Relaxed structures from a DFT study of these cases:
- an O vacancy near the interface of amorphous HfO2 on amorphous InGaZn4O7
- an O vacancy with added 2 F near the interface of amorphous HfO2 on amorphous InGaZn4O7

They can include metastable forms and reference structures, such as a clean host or a free molecule. Learned potentials proposed many of the starting structures, and made any amorphous part.

A periodic cell (F2Ga11Hf40In11O156Zn44), relaxed in r2SCAN:
264
Lattice="11 0 0 0 11 0 0 0 26.5684" pbc="T T T"
O 4.388 8.648 0.144
O 10.933 7.143 0.56
O 2.947 6.508 0.679
In 1.471 2.542 0.849
O 6.778 8.993 0.9
O 9.715 9.525 0.873
Zn 7.343 7.131 1.113
Zn 0.155 10.809 1.067
O 6.18 5.569 1.312
Zn 5.896 1.821 1.421
O 5.174 0.004 1.519
O 1.297 4.501 1.491
Zn 2.867 8.392 1.467
O 1.871 9.992 1.47
In 7.986 10.54 1.576
O 10.861 1.596 2.028
Zn 4.428 6.023 1.969
Zn 3.332 0.084 2.153
Zn 10.159 7.951 2.187
O 7.798 1.468 2.304
O 2.631 1.881 2.476
Zn 5.551 9.163 2.494
O 5.39 3.273 2.565
O 8.899 4.141 2.684
Zn 6.923 4.385 2.702
Ga 9.3 2.377 2.781
O 8.421 7.272 2.788
O 4.264 7.816 2.874
Zn 1.481 5.186 3.242
O 3.462 5.438 3.623
O 7.064 9.97 3.571
Zn 0.993 1.858 3.717
In 3.747 3.226 3.749
O 0.116 6.508 3.655
O 10.285 9.177 3.901
O 4 10.586 3.999
In 9.043 5.725 4.129
Zn 5.801 0.24 4.374
O 9.969 1.88 4.514
O 1.734 3.535 4.456
Zn 8.22 8.713 4.476
O 7.087 4.891 4.63
Ga 3.661 7.07 4.591
O 2.212 8.349 4.57
Zn 10.171 10.943 4.71
Ga 0.422 7.952 4.765
O 5.052 2.064 5.022
O 1.29 0.303 5.077
Ga 2.756 10.032 5.164
Zn 6.389 3.365 5.493
O 8.277 7.204 5.681
O 5.066 7.381 5.732
Zn 1.05 4.69 5.938
O 10.051 4.959 5.864
Zn 9.575 3.066 6.109
Zn 6.536 6.136 6.124
O 8.91 10.374 6.075
O 2.378 6.081 6.308
O 6.027 10.833 6.375
Ga 1.205 1.351 6.633
O 0.101 7.925 6.565
O 7.785 2.416 6.718
Zn 4.692 1.297 6.753
Zn 5.373 8.977 6.784
Ga 7.713 0.502 6.904
O 0.47 2.989 6.929
O 5.361 4.489 6.897
O 3.322 9.495 6.873
In 9.472 6.564 7.33
O 2.874 1.126 7.388
Zn 10.218 9.553 7.35
Zn 3.721 5.286 7.494
Zn 2.004 7.625 7.567
O 0.131 0.276 7.682
O 7.625 5.527 7.995
O 6.351 8.327 8.398
O 5.257 1.99 8.493
In 6.581 3.645 8.455
Ga 2.686 10.44 8.454
O 7.758 0.259 8.709
Zn 0.66 3.875 8.731
O 10.687 5.553 8.734
O 9.44 8.363 8.731
O 1.495 9.054 8.828
O 2.624 4.124 8.891
O 3.541 6.867 8.885
Zn 3.341 2.337 9.204
Ga 0.254 0.903 9.421
Zn 4.656 8.334 9.535
Zn 5.772 0.492 9.57
O 4.21 10.227 9.588
In 6.735 6.423 9.659
O 2.057 0.754 9.81
O 10.685 2.57 9.794
In 7.761 9.316 9.757
O 5.388 4.82 10.08
In 10.993 8.906 10.312
O 10.135 10.829 10.348
Zn 8.277 1.322 10.388
O 7.401 3.091 10.425
In 3.355 5.449 10.468
Ga 10.275 5.903 10.468
O 8.433 6.086 10.919
O 6.064 7.928 10.945
O 4.09 2.064 11.028
O 6.923 10.894 11.016
O 0.565 7.067 11.082
Zn 5.639 3.208 11.456
O 8.959 8.825 11.471
In 3.334 10.982 11.518
Zn 8.454 4.227 11.672
O 10.446 4.526 11.701
Zn 10.765 2.596 11.756
O 1.595 9.774 11.896
O 2.346 4.536 12.087
O 3.723 6.824 12.126
Zn 2.127 7.953 12.148
O 9.08 1.559 12.239
Zn 9.422 10.604 12.194
Zn 2.788 2.611 12.429
Zn 8.232 7.409 12.549
O 4.651 9.672 12.573
Ga 5.158 7.881 12.667
Zn 6.332 10.685 12.846
O 1.02 1.814 12.953
Zn 0.699 5.418 12.964
O 5.156 3.99 13.229
O 6.393 1.578 13.379
O 3.709 0.938 13.467
O 6.536 6.897 13.516
O 8.257 4.013 13.615
Zn 3.502 5.103 13.668
O 1.421 7.122 13.744
Zn 1.025 10.871 13.665
Ga 8.12 2.143 13.791
O 10.228 9.889 13.799
O 9.516 6.687 13.867
Zn 6.557 4.974 14.012
O 7.125 9.423 14.138
Zn 10.796 8.087 14.249
O 2.991 3.172 14.422
O 0.07 4.364 14.553
Zn 4.032 10.258 14.552
Hf 4.887 2.27 14.714
O 4.487 8.144 14.697
O 2.146 9.728 14.879
O 9.09 1.213 15.046
Hf 1.159 2.713 14.96
Hf 8.693 10.141 15.225
Hf 9.386 5.294 15.278
Hf 2.531 7.714 15.431
O 0.87 0.871 15.549
O 3.007 5.751 15.476
F 6.917 2.606 15.595
Hf 6.454 7.707 15.576
O 7.322 5.579 15.739
O 4.718 0.661 15.994
O 0.585 7.909 16.14
O 8.376 8.206 16.106
F 9.229 3.447 16.197
O 4.89 3.816 16.174
O 7.403 0.119 16.451
O 10.158 9.949 16.577
O 1.766 3.29 16.812
Hf 1.227 10.306 16.828
O 5.337 6.572 17.008
O 5.753 9.044 16.967
Hf 8.491 1.727 17.095
O 9.775 6.013 17.115
Hf 3.28 4.619 17.155
O 2.827 8.79 17.2
Hf 6.463 4.789 17.53
Hf 10.038 8.023 17.459
Hf 5.736 0.003 17.605
O 1.889 0.675 18.044
O 10.072 1.115 18.18
O 7.37 3.048 18.187
Hf 4.375 7.925 18.209
O 2.924 6.267 18.348
O 10.471 3.726 18.403
Hf 0.88 2.342 18.537
O 4.825 4.382 18.613
O 0.224 9.445 18.654
O 7.527 0.506 18.804
O 7.619 5.93 18.792
O 8.66 8.74 18.872
O 4.682 9.881 18.968
O 5.072 1.548 19.179
O 2.308 3.819 19.23
Hf 9.541 5.187 19.262
O 0.238 6.89 19.335
Hf 9.363 10.632 19.544
O 5.569 7.454 19.835
Hf 4.144 3.258 20.146
Hf 1.799 5.698 20.111
Hf 7.202 2.075 20.253
Hf 7.611 7.725 20.272
Hf 1.035 8.807 20.364
Hf 4.332 0.013 20.544
O 0.61 2.016 20.54
O 8.568 3.729 20.453
O 2.717 7.602 20.624
O 2.364 10.348 20.557
O 8.962 1.194 20.768
O 10.892 4.758 20.856
O 8.947 6.503 20.99
O 10.845 10.386 21.044
O 5.882 3.443 21.113
O 3.321 1.684 21.221
O 3.528 5.02 21.219
O 8.327 9.588 21.237
O 6.189 0.544 21.337
Hf 9.984 2.798 21.576
Hf 4.665 7.427 21.686
Hf 1.555 0.738 21.862
O 4.677 9.509 21.893
O 10.951 8.032 22.063
O 6.68 8.051 22.148
O 1.399 5.987 22.349
Hf 10.182 5.946 22.518
O 5.742 5.928 22.628
O 7.842 2.549 22.683
Hf 6.572 10.103 22.692
Hf 9.871 9.892 22.849
O 10.801 1.183 22.948
O 1.701 3.283 22.954
Hf 6.545 4.103 22.972
O 1.616 9.772 23.018
O 10.267 3.962 23.244
Hf 2.919 4.706 23.17
O 3.557 7.332 23.382
O 8.248 5.511 23.457
Hf 1.525 7.755 23.472
O 4.613 3.523 23.627
O 8.267 10.906 23.555
O 2.328 1.035 23.804
O 8.837 8.277 23.76
Hf 7.087 7.12 24.085
O 5.715 0.633 24.192
Hf 0.514 2.498 24.494
O 10.951 6.757 24.493
O 6.047 8.931 24.496
Hf 7.747 1.537 24.649
O 10.76 9.706 24.739
Hf 4.052 1.921 24.845
Zn 9.122 4.163 24.932
O 2.446 5.711 24.886
O 7.169 3.604 24.977
Hf 1.83 10.466 25.026
O 9.53 2.112 25.134
O 5.583 6.147 25.249
O 2.133 8.447 25.298
Hf 3.896 7.192 25.488
O 2.386 2.952 25.58
Hf 9.836 8.129 25.65
O 3.664 0.059 25.757
O 10.972 4.134 25.765
O 8.169 7.041 25.902
O 0.807 0.913 26.067
Hf 5.554 10.208 26.057
O 7.267 0.416 26.308
Zn 5.898 4.431 26.265
O 5.098 2.628 26.371
Hf 1.081 5.67 26.429

A periodic cell (F2Ga11Hf40In11O156Zn44), relaxed in r2SCAN:
264
Lattice="11 0 0 0 11 0 0 0 26.5684" pbc="T T T"
O 4.373 8.605 0.113
O 10.932 7.118 0.544
O 2.947 6.458 0.635
In 1.469 2.517 0.85
O 6.759 8.955 0.9
O 9.705 9.496 0.862
Zn 0.141 10.786 1.049
Zn 7.341 7.101 1.098
O 6.169 5.552 1.325
Zn 5.898 1.776 1.426
Zn 2.848 8.356 1.421
O 1.852 9.959 1.45
O 1.28 4.481 1.471
O 5.157 10.963 1.53
In 7.971 10.497 1.582
O 10.851 1.572 2.018
Zn 4.407 6.002 1.958
Zn 3.312 0.043 2.154
Zn 10.156 7.921 2.174
O 7.791 1.426 2.316
O 2.616 1.847 2.475
Zn 5.528 9.124 2.491
O 5.373 3.236 2.558
O 8.881 4.111 2.678
Zn 6.904 4.352 2.703
Ga 9.289 2.349 2.776
O 8.416 7.243 2.776
O 4.221 7.793 2.857
Zn 1.46 5.161 3.226
O 3.443 5.411 3.611
O 7.036 9.933 3.572
Zn 0.976 1.826 3.718
In 3.729 3.2 3.744
O 0.101 6.491 3.652
O 10.254 9.157 3.906
O 3.97 10.565 4.011
In 9.029 5.696 4.12
Zn 5.774 0.205 4.381
O 1.711 3.513 4.442
O 9.953 1.86 4.511
Zn 8.197 8.671 4.452
O 7.074 4.861 4.628
Ga 3.626 7.044 4.586
O 2.184 8.332 4.579
Zn 10.133 10.921 4.718
Ga 0.394 7.935 4.77
O 5.028 2.038 5.025
O 1.259 0.277 5.086
Ga 2.729 10.011 5.179
Zn 6.364 3.338 5.486
O 8.26 7.179 5.668
O 5.044 7.364 5.712
Zn 1.032 4.668 5.927
O 10.032 4.937 5.86
Zn 9.551 3.043 6.106
Zn 6.512 6.116 6.109
O 8.881 10.374 6.098
O 2.358 6.066 6.29
O 5.996 10.812 6.382
Ga 1.177 1.323 6.643
O 0.077 7.916 6.574
O 7.76 2.394 6.734
Zn 4.668 1.28 6.762
Zn 5.342 8.954 6.78
Ga 7.673 0.478 6.938
O 0.449 2.968 6.925
O 5.331 4.468 6.882
O 3.29 9.464 6.892
In 9.446 6.55 7.326
O 2.849 1.096 7.388
Zn 10.18 9.543 7.359
Zn 3.696 5.273 7.483
Zn 1.989 7.634 7.558
O 0.1 0.265 7.704
O 7.595 5.517 7.971
In 6.566 3.627 8.43
O 6.313 8.314 8.394
O 5.223 1.982 8.502
Ga 2.67 10.433 8.479
Zn 0.625 3.853 8.722
O 10.656 5.531 8.727
O 9.385 8.361 8.736
O 7.691 0.238 8.75
O 1.47 9.056 8.849
O 2.59 4.11 8.889
O 3.5 6.864 8.863
Zn 3.319 2.33 9.218
Ga 0.243 0.892 9.442
Zn 4.62 8.318 9.538
Zn 5.752 0.522 9.635
In 6.706 6.426 9.632
O 4.201 10.222 9.613
O 2.049 0.765 9.823
O 10.655 2.558 9.807
In 7.691 9.31 9.803
O 5.342 4.839 10.041
In 10.928 8.899 10.291
Zn 8.269 1.323 10.425
O 7.369 3.079 10.398
O 10.104 10.835 10.366
In 3.287 5.454 10.45
Ga 10.255 5.886 10.461
O 8.406 6.073 10.884
O 6.057 7.943 10.939
O 4.091 2.07 11.05
O 0.537 7.073 11.051
O 6.908 10.939 11.109
Zn 5.6 3.317 11.406
O 8.926 8.816 11.483
In 3.366 10.981 11.545
Zn 8.408 4.226 11.666
O 10.418 4.528 11.714
Zn 10.742 2.606 11.764
O 1.625 9.811 11.918
O 2.304 4.556 12.105
O 3.712 6.856 12.051
Zn 2.118 7.977 12.084
Zn 9.382 10.583 12.216
O 9.082 1.539 12.3
Zn 2.772 2.629 12.439
Zn 8.226 7.352 12.529
O 4.719 9.706 12.635
Ga 5.122 7.889 12.679
O 0.993 1.849 12.986
Zn 0.582 5.472 13.019
Zn 6.402 10.697 12.976
O 5.157 3.97 13.204
O 3.668 0.931 13.493
O 8.14 3.963 13.54
O 6.518 6.939 13.516
Zn 3.528 5.096 13.62
O 1.414 7.186 13.679
Zn 1.056 10.891 13.691
O 6.479 1.528 13.762
O 9.552 6.684 13.794
O 10.259 9.975 13.797
Ga 8.232 2.158 13.869
Zn 6.562 4.973 14.063
Zn 10.767 8.145 14.204
O 7.247 9.481 14.294
O 2.965 3.183 14.452
Zn 3.994 10.169 14.6
Hf 4.823 2.213 14.747
O 10.974 4.416 14.654
O 4.391 8.119 14.705
Hf 1.112 2.774 14.947
O 2.049 9.699 14.962
O 9.091 1.327 15.267
O 3.044 5.751 15.401
Hf 2.401 7.647 15.436
Hf 8.86 10.104 15.402
Hf 9.566 5.634 15.526
O 0.915 0.959 15.631
Hf 6.561 7.76 15.552
O 7.395 5.718 15.719
O 4.678 0.561 15.976
O 5.01 3.887 16.033
O 0.331 7.147 15.999
F 8.833 3.717 16.135
O 8.537 8.078 16.117
O 10.548 9.593 16.41
F 6.653 2.066 16.618
O 1.696 3.431 16.801
O 7.791 10.873 16.831
O 5.796 9.105 16.892
Hf 1.353 10.448 16.942
O 5.375 6.627 16.986
Hf 3.312 4.661 17.096
O 2.69 8.761 17.221
Hf 8.702 1.936 17.336
Hf 5.921 0.145 17.529
Hf 6.466 4.864 17.462
O 9.71 5.938 17.55
Hf 10.292 7.936 17.663
O 2.12 0.84 18.096
O 10.291 0.85 18.083
Hf 4.44 8.043 18.118
O 10.133 3.292 18.339
O 2.963 6.28 18.264
Hf 0.951 2.369 18.491
O 7.636 3.485 18.487
O 4.834 4.341 18.504
O 0.33 9.553 18.698
O 4.769 10.012 18.841
O 7.691 0.825 18.923
O 7.43 6.048 18.859
O 8.772 8.773 18.866
O 5.183 1.606 19.208
O 2.324 3.853 19.174
Hf 9.119 4.867 19.281
O 0.487 7.131 19.329
Hf 9.445 10.671 19.582
O 5.533 7.595 19.791
Hf 1.829 5.735 20.047
Hf 4.186 3.259 20.089
Hf 7.623 7.745 20.199
Hf 1.115 8.832 20.416
Hf 4.412 0.034 20.489
O 0.788 1.979 20.479
Hf 7.245 2.096 20.539
O 2.461 10.366 20.536
O 10.905 4.735 20.613
O 2.769 7.595 20.666
O 8.983 6.475 20.836
O 9.119 1.266 20.859
O 8.562 3.747 20.912
O 5.864 3.553 21.105
O 10.905 10.404 21.077
O 3.42 1.69 21.23
O 3.51 5.002 21.186
O 8.368 9.619 21.244
O 6.239 0.484 21.348
Hf 10.267 2.793 21.549
Hf 4.669 7.46 21.668
Hf 1.67 0.715 21.875
O 4.714 9.52 21.876
O 6.729 8.028 22.102
O 10.934 8.023 22.068
O 1.348 5.943 22.289
Hf 10.161 5.925 22.404
O 5.703 5.955 22.633
Hf 6.604 10.05 22.713
O 7.468 2.369 22.759
Hf 9.87 9.903 22.844
O 10.884 1.197 22.927
O 1.668 3.221 22.89
Hf 6.512 4.135 23.002
O 1.671 9.73 22.995
Hf 2.889 4.668 23.109
O 10.289 3.979 23.2
O 8.248 5.526 23.387
O 3.539 7.327 23.359
Hf 1.504 7.707 23.465
O 4.584 3.529 23.646
O 8.276 10.902 23.589
O 2.389 0.996 23.811
O 8.811 8.302 23.765
Hf 7.091 7.107 24.071
O 5.683 0.56 24.236
Hf 0.515 2.469 24.511
O 10.918 6.727 24.467
O 6.025 8.886 24.481
Hf 7.693 1.532 24.672
O 10.784 9.683 24.719
O 2.414 5.692 24.821
Hf 4.067 1.895 24.854
Zn 9.143 4.175 24.899
O 7.221 3.65 24.998
Hf 1.845 10.427 25.022
O 9.52 2.101 25.052
O 5.591 6.113 25.24
O 2.114 8.406 25.294
Hf 3.897 7.151 25.446
O 2.388 2.932 25.579
Hf 9.835 8.107 25.628
O 10.966 4.109 25.748
O 3.645 0.049 25.809
O 8.173 7.01 25.888
O 0.801 0.89 26.045
Hf 5.535 10.178 26.058
O 7.244 0.384 26.332
Zn 5.924 4.419 26.281
O 5.158 2.599 26.353
Hf 1.078 5.65 26.401

A periodic cell (F2Ga11Hf40In11O156Zn44), relaxed in HSE06:
264
Lattice="11 0 0 0 11 0 0 0 26.5684" pbc="T T T"
O 4.358 8.585 0.113
O 10.92 7.106 0.533
O 2.926 6.448 0.632
In 1.474 2.5 0.841
O 6.742 8.933 0.907
O 9.694 9.486 0.864
Zn 0.139 10.775 1.044
Zn 7.335 7.077 1.09
O 6.151 5.535 1.327
Zn 5.899 1.748 1.421
O 1.262 4.459 1.448
Zn 2.837 8.343 1.425
O 1.839 9.943 1.476
O 5.138 10.94 1.521
In 7.955 10.468 1.57
O 10.861 1.569 2.005
Zn 4.397 6.014 1.966
Zn 3.298 0.035 2.168
Zn 10.153 7.903 2.172
O 7.817 1.393 2.282
O 2.62 1.848 2.458
Zn 5.508 9.111 2.496
O 5.386 3.195 2.569
O 8.871 4.09 2.679
Zn 6.892 4.341 2.706
Ga 9.293 2.333 2.753
O 8.42 7.21 2.771
O 4.195 7.784 2.878
Zn 1.469 5.142 3.2
O 3.45 5.385 3.602
O 7.021 9.914 3.567
Zn 0.979 1.818 3.709
In 3.737 3.179 3.732
O 0.102 6.467 3.662
O 10.244 9.132 3.917
O 3.949 10.559 4.026
In 9.028 5.668 4.114
Zn 5.753 0.156 4.425
O 1.723 3.497 4.421
Zn 8.189 8.63 4.408
O 9.951 1.851 4.487
O 7.075 4.844 4.628
Ga 3.593 7.006 4.617
O 2.169 8.322 4.597
Zn 10.121 10.914 4.702
Ga 0.386 7.912 4.778
O 5.019 2.037 5.033
O 1.251 0.27 5.08
Ga 2.712 9.998 5.189
Zn 6.364 3.327 5.505
O 8.262 7.157 5.656
O 5.025 7.352 5.726
Zn 1.027 4.644 5.896
O 10.022 4.916 5.851
Zn 9.552 3.015 6.093
Zn 6.501 6.106 6.088
O 8.857 10.407 6.079
O 2.361 6.052 6.219
O 5.969 10.79 6.419
Ga 1.179 1.301 6.642
O 0.068 7.908 6.584
O 7.753 2.383 6.741
Zn 4.664 1.294 6.774
Ga 7.644 0.475 6.944
O 0.455 2.947 6.915
O 5.332 4.454 6.896
Zn 5.274 8.909 6.878
O 3.252 9.453 6.909
In 9.431 6.521 7.307
Zn 10.124 9.542 7.303
O 2.848 1.073 7.374
Zn 3.696 5.296 7.456
Zn 2.004 7.652 7.547
O 0.112 0.234 7.696
O 7.575 5.533 7.985
O 5.217 2.003 8.519
In 6.552 3.652 8.451
O 6.189 8.309 8.536
Ga 2.674 10.438 8.51
O 7.67 0.217 8.749
Zn 0.612 3.852 8.711
O 10.647 5.539 8.712
O 9.294 8.363 8.674
O 3.483 6.838 8.763
O 2.571 4.125 8.932
O 1.487 9.055 8.901
Zn 3.316 2.351 9.229
Ga 0.265 0.887 9.424
Zn 5.756 0.505 9.602
In 6.719 6.455 9.65
O 4.197 10.23 9.658
O 2.064 0.799 9.802
O 10.653 2.543 9.793
Zn 4.512 8.275 9.758
In 7.641 9.319 9.852
O 5.351 4.892 10.085
In 10.811 8.864 10.144
O 10.124 10.833 10.331
Zn 8.274 1.329 10.418
O 7.368 3.091 10.395
In 3.302 5.517 10.418
Ga 10.273 5.895 10.451
O 8.438 6.043 10.861
O 0.517 7.13 11.001
O 4.074 2.131 11.074
O 6.32 7.936 11.1
O 6.92 10.973 11.108
Zn 5.605 3.346 11.426
O 8.983 8.828 11.446
O 3.74 7.363 11.503
In 3.419 0.059 11.576
Zn 8.471 4.223 11.642
Zn 10.765 2.606 11.745
O 10.524 4.547 11.684
Zn 2.031 8.138 11.991
O 1.681 10.008 12.028
O 2.53 4.733 12.215
Zn 9.482 10.58 12.188
O 9.123 1.534 12.284
Zn 2.817 2.708 12.491
Zn 8.117 7.388 12.455
Ga 5.085 7.953 12.702
O 4.776 9.79 12.67
O 1.033 1.964 13.007
Zn 0.736 5.474 12.963
Zn 6.464 10.712 12.985
O 5.223 3.948 13.272
O 3.733 1.012 13.516
O 8.191 3.938 13.504
O 6.425 6.921 13.578
O 1.433 7.256 13.594
Zn 1.062 10.947 13.728
O 6.523 1.52 13.784
Ga 8.267 2.142 13.848
O 9.419 6.721 13.795
O 10.27 9.98 13.808
Zn 3.636 4.973 13.893
Zn 6.66 4.98 14.065
Zn 10.715 8.115 14.093
O 7.292 9.453 14.297
O 2.984 3.174 14.54
O 0.071 4.505 14.587
O 4.267 8.088 14.566
Zn 3.984 10.215 14.586
Hf 4.882 2.211 14.788
Hf 1.108 2.818 14.977
O 2.065 9.771 15.017
O 9.078 1.293 15.258
Hf 2.373 7.694 15.375
Hf 8.883 10.121 15.413
Hf 9.637 5.662 15.502
O 2.986 5.791 15.512
O 0.88 0.997 15.643
Hf 6.632 7.765 15.557
O 7.454 5.681 15.751
O 0.275 7.16 15.925
O 4.686 0.566 15.994
F 9.083 3.678 16.067
O 4.985 3.929 16.071
O 8.537 8.095 16.175
O 10.553 9.598 16.418
F 6.664 2.068 16.562
O 1.647 3.473 16.836
O 5.754 9.123 16.818
Hf 1.344 10.466 16.946
O 7.799 10.864 16.855
O 5.39 6.664 16.957
Hf 3.287 4.668 17.184
O 2.677 8.724 17.208
Hf 8.721 1.958 17.327
Hf 5.934 0.146 17.525
Hf 6.446 4.907 17.463
O 9.743 5.942 17.551
Hf 10.288 7.941 17.658
O 2.131 0.854 18.087
O 10.299 0.85 18.083
Hf 4.441 8.053 18.09
O 10.133 3.271 18.39
O 7.676 3.548 18.352
O 2.998 6.284 18.357
Hf 0.949 2.366 18.502
O 4.838 4.333 18.539
O 0.332 9.549 18.694
O 4.803 10.002 18.832
O 7.708 0.875 18.918
O 7.431 6.073 18.863
O 8.787 8.768 18.885
O 5.194 1.594 19.23
O 2.332 3.851 19.181
Hf 9.118 4.879 19.265
O 0.496 7.129 19.334
Hf 9.442 10.673 19.577
O 5.516 7.601 19.792
Hf 4.186 3.248 20.111
Hf 1.82 5.735 20.086
Hf 7.618 7.738 20.207
Hf 1.102 8.826 20.418
Hf 4.406 0.012 20.486
O 0.785 1.972 20.485
O 2.459 10.353 20.528
Hf 7.229 2.055 20.582
O 10.888 4.736 20.619
O 8.964 6.457 20.848
O 2.725 7.581 20.752
O 9.106 1.227 20.891
O 8.548 3.703 20.853
O 5.866 3.534 21.119
O 10.895 10.389 21.071
O 3.419 1.665 21.227
O 3.498 4.976 21.208
O 8.357 9.603 21.246
O 6.223 0.454 21.364
Hf 10.249 2.78 21.53
Hf 4.663 7.445 21.67
Hf 1.663 0.702 21.873
O 4.706 9.501 21.876
O 6.717 8.013 22.108
O 10.928 8.008 22.064
O 1.332 5.912 22.306
Hf 10.151 5.911 22.408
O 5.704 5.941 22.635
Hf 6.587 10.025 22.731
O 7.458 2.359 22.765
Hf 9.852 9.887 22.833
O 10.883 1.184 22.921
O 1.657 3.201 22.901
Hf 6.491 4.121 23.019
O 1.66 9.719 22.98
Hf 2.873 4.645 23.126
O 10.266 3.959 23.176
O 8.238 5.505 23.398
O 3.54 7.294 23.367
Hf 1.509 7.693 23.443
O 8.261 10.883 23.591
O 4.568 3.512 23.653
O 2.39 0.975 23.8
O 8.8 8.289 23.762
Hf 7.083 7.091 24.074
O 5.677 0.54 24.241
Hf 0.499 2.45 24.506
O 10.918 6.724 24.457
O 6.017 8.867 24.485
Hf 7.681 1.509 24.674
O 10.777 9.668 24.707
O 2.408 5.676 24.829
Hf 4.055 1.87 24.857
Zn 9.129 4.152 24.886
O 9.504 2.088 25.048
O 7.204 3.624 24.998
Hf 1.834 10.412 24.999
O 5.581 6.099 25.239
O 2.113 8.395 25.269
Hf 3.883 7.133 25.449
O 2.376 2.907 25.573
Hf 9.833 8.097 25.617
O 10.957 4.1 25.723
O 3.633 0.026 25.794
O 8.172 7.002 25.882
O 0.798 0.874 26.032
Hf 5.519 10.157 26.068
O 7.23 0.358 26.328
Zn 5.905 4.4 26.282
O 5.142 2.577 26.352
Hf 1.062 5.636 26.391
